Relaxed surfaces of GaTe (Cmc21)

Miller indices refer to the conventional cell with roughly a = 4.1 Å, b = 23.6 Å, c = 15.4 Å. A slab's termination, or an adsorbate's site, needn't be the most stable one. Unless it was free, the lattice is the bulk crystal's, which may come from another functional.

A (001) slab (12 Ga and 12 Te atoms), relaxed in r2SCAN+D4 with the first 10 atoms held:
24
Lattice="4.0785 0 0 2.0393 11.8198 0 0 0 27.3083" pbc="T T F"
Ga 4.079 4.809 10.897
Ga 2.039 1.634 11.136
Te 2.039 6.351 11.668
Te 4.079 10.871 11.752
Te 4.079 2.693 12.481
Te 4.079 8.137 14.827
Te 2.039 4.494 15.564
Te 2.039 11.796 15.634
Ga 2.039 7.08 16.175
Ga 4.079 10.254 16.413
Te 2.039 3.685 7.13
Te 4.079 0.024 7.947
Te 4.079 7.341 7.865
Ga 4.079 4.755 8.474
Ga 2.039 1.566 8.718
Ga 2.039 7.931 9.493
Ga 2.039 10.272 10.127
Ga 4.079 3.898 17.187
Ga 4.079 1.554 17.813
Ga 2.039 7.009 18.593
Ga 4.079 10.2 18.835
Te 2.039 0.965 19.442
Te 4.079 5.468 19.368
Te 2.039 9.13 20.179

A (130) slab (48 Ga and 48 Te atoms), relaxed in r2SCAN+D4:
96
Lattice="13.3092 0 0 0 15.3938 0 0 0 28.7704" pbc="T T F"
Te 3.504 8.854 6.97
Te 7.736 9.667 7.034
Te 12.684 9.708 7.163
Ga 5.4 10.184 7.981
Te 1.063 5.694 8.092
Te 10.151 6.59 8.107
Ga 9.03 11.466 8.231
Te 5.982 5.775 8.33
Ga 1.643 9.969 8.317
Ga 5.348 12.509 8.654
Ga 11.353 11.136 8.819
Ga 12.033 5.177 9.033
Ga 1.688 12.316 9.008
Ga 2.358 3.91 9.313
Ga 8.278 5.42 9.397
Te 7.699 13.452 9.397
Te 3.499 14.182 9.527
Te 12.647 13.35 9.641
Ga 11.98 2.869 9.749
Ga 4.675 4.252 9.924
Ga 8.318 3.074 10.097
Te 1.028 1.931 10.493
Te 10.128 1.216 10.647
Te 5.973 2.04 10.748
Te 5.728 9.719 10.715
Te 1.587 8.85 10.829
Te 10.747 9.589 10.992
Ga 7.163 11.832 11.543
Te 12.359 5.624 11.796
Ga 3.433 10.423 11.833
Te 8.222 6.512 11.93
Ga 3.378 12.859 11.934
Te 4.061 5.788 12.107
Ga 13.041 10.185 12.161
Ga 12.965 12.611 12.229
Ga 9.298 11.206 12.525
Ga 0.488 3.531 12.648
Ga 10.005 2.527 13.049
Ga 10.073 4.958 12.951
Te 5.698 13.501 13.035
Te 1.504 14.25 13.185
Ga 6.293 2.777 13.337
Ga 6.36 5.203 13.272
Te 10.647 13.404 13.28
Ga 2.611 4.171 13.644
Te 12.325 1.883 14.151
Te 8.132 1.132 14.299
Te 3.978 1.98 14.394
Te 3.893 9.677 14.376
Te 13.048 8.829 14.472
Te 8.855 9.58 14.619
Ga 5.26 11.868 15.126
Ga 1.578 10.474 15.433
Te 10.533 5.707 15.49
Ga 1.511 12.9 15.498
Te 6.367 6.553 15.585
Te 2.173 5.804 15.736
Ga 11.175 10.223 15.721
Ga 11.107 12.655 15.819
Ga 7.383 11.227 16.122
Ga 11.882 3.509 16.245
Ga 8.215 4.914 16.542
Ga 8.139 2.489 16.61
Te 3.81 13.485 16.663
Ga 4.493 5.163 16.837
Te 12.958 14.208 16.84
Ga 4.438 2.727 16.937
Te 8.821 13.321 16.975
Ga 0.708 4.135 17.227
Te 10.433 1.892 17.778
Te 6.284 1.153 17.941
Te 1.898 9.737 18.023
Te 2.143 2.022 18.055
Te 11.052 8.912 18.124
Te 6.843 9.628 18.277
Ga 12.863 10.771 18.673
Ga 3.196 11.949 18.846
Ga 9.2 10.566 19.021
Te 8.533 5.653 19.13
Te 4.372 6.485 19.243
Te 0.172 5.756 19.374
Ga 12.902 13.117 19.373
Ga 5.513 11.607 19.458
Ga 9.147 12.874 19.738
Ga 6.183 4.619 19.762
Ga 9.827 3.439 19.952
Ga 2.523 4.812 20.117
Te 1.889 13.472 20.44
Ga 6.228 2.272 20.454
Ga 12.15 3.769 20.539
Te 6.808 13.391 20.678
Te 11.029 14.287 20.663
Ga 2.471 2.487 20.79
Te 8.496 2.011 21.607
Te 0.135 1.97 21.737
Te 4.367 1.157 21.801

A (023) slab (36 Ga and 36 Te atoms), relaxed in r2SCAN+D4 with the first 46 atoms held:
72
Lattice="4.0785 0 0 2.0393 38.6567 0 0 0 31.7574" pbc="T T F"
Ga 4.079 33.056 11.428
Te 2.039 16.802 11.837
Te 4.079 7.665 12.105
Ga 2.039 29.214 12.137
Te 4.079 27.492 12.231
Ga 4.079 10.279 12.569
Te 2.039 0.297 13.063
Ga 2.039 13.286 13.613
Ga 4.079 16.707 13.565
Ga 4.079 32.031 13.621
Te 4.079 20.918 13.7
Te 4.079 3.932 13.837
Ga 2.039 35.354 13.96
Te 2.039 10.714 14.224
Ga 2.039 37.756 14.311
Te 2.039 24.596 14.417
Te 2.039 30.524 14.433
Ga 2.039 2.426 14.653
Te 4.079 14.394 14.935
Ga 2.039 22.023 15.029
Ga 4.079 18.604 15.079
Te 4.079 34.155 15.214
Te 2.039 6.967 16.035
Ga 4.079 5.242 16.135
Ga 4.079 25.028 16.074
Te 4.079 27.644 16.544
Ga 2.039 1.4 16.844
Te 2.039 18.507 16.812
Te 2.039 38.335 16.937
Ga 2.039 21.121 17.276
Te 4.079 11.139 17.77
Ga 4.079 4.216 18.328
Ga 4.079 24.129 18.32
Ga 2.039 27.55 18.272
Te 2.039 31.76 18.407
Te 2.039 14.774 18.544
Ga 2.039 7.54 18.667
Te 4.079 21.556 18.931
Ga 2.039 9.941 19.018
Te 2.039 2.71 19.14
Te 4.079 35.438 19.123
Ga 4.079 13.268 19.359
Te 2.039 25.236 19.642
Ga 4.079 32.865 19.736
Ga 2.039 29.446 19.786
Te 4.079 6.34 19.921
Te 4.079 4.223 8.586
Te 2.039 10.034 8.995
Te 4.079 31.876 8.967
Ga 2.039 5.636 9.187
Te 4.079 13.736 9.703
Ga 2.039 30.727 10.232
Ga 4.079 11.164 10.319
Ga 2.039 7.751 10.382
Te 2.039 34.785 11.317
Ga 2.039 14.192 11.367
Te 4.079 17.812 20.593
Ga 2.039 16.111 20.796
Ga 2.039 35.275 20.863
Te 4.079 29.369 21.508
Ga 4.079 12.267 21.558
Te 2.039 10.543 21.654
Ga 4.079 31.977 22.012
Te 2.039 22.46 22.903
Ga 2.039 15.16 23.014
Ga 4.079 20.935 23.093
Ga 4.079 18.509 23.187
Ga 2.039 35.02 23.316
Te 2.039 32.373 23.668
Te 4.079 13.649 23.833
Te 4.079 36.28 24.217
Te 2.039 17.379 24.495

A (011) slab (24 Ga and 24 Te atoms), relaxed in r2SCAN+D4 with the first 25 atoms held:
48
Lattice="4.0785 0 0 0 28.2099 0 0 0 29.988" pbc="T T F"
Te 0 8.429 12.21
Te 2.039 28.099 12.155
Ga 2.039 4.73 12.494
Te 2.039 15.853 12.495
Ga 0 22.406 12.856
Ga 2.039 7.039 13.241
Ga 2.039 18.353 13.389
Te 0 3.338 13.53
Te 2.039 11.884 13.58
Te 0 24.907 13.755
Ga 0 10.263 14.133
Ga 0 21.144 14.92
Te 0 18.506 15.093
Ga 2.039 24.525 15.443
Te 2.039 7.172 15.927
Ga 0 8.885 16.122
Ga 2.039 12.792 16.064
Te 2.039 0.445 16.279
Te 0 14.509 16.253
Te 2.039 22.015 16.408
Ga 2.039 26.143 17.252
Te 0 3.951 17.599
Ga 0 1.312 17.774
Ga 2.039 11.415 18.055
Te 0 9.794 18.605
Te 0 1.998 7.112
Ga 2.039 0.62 8.175
Te 2.039 13.031 8.48
Ga 0 14.336 9.293
Te 0 25.438 9.286
Ga 0 2.922 9.663
Ga 2.039 26.927 9.745
Te 2.039 4.635 9.803
Te 0 18.718 9.836
Ga 0 16.234 10.811
Te 2.039 22.255 11.139
Ga 2.039 19.617 11.328
Ga 0 1.486 11.625
Ga 0 14.653 18.937
Te 0 25.776 18.935
Ga 0 17.063 19.213
Te 2.039 18.599 19.172
Ga 2.039 3.501 19.288
Ga 0 0.056 19.87
Te 2.039 13.279 19.972
Te 2.039 0.168 21.568
Ga 2.039 2.839 21.663
Te 0 3.925 22.767
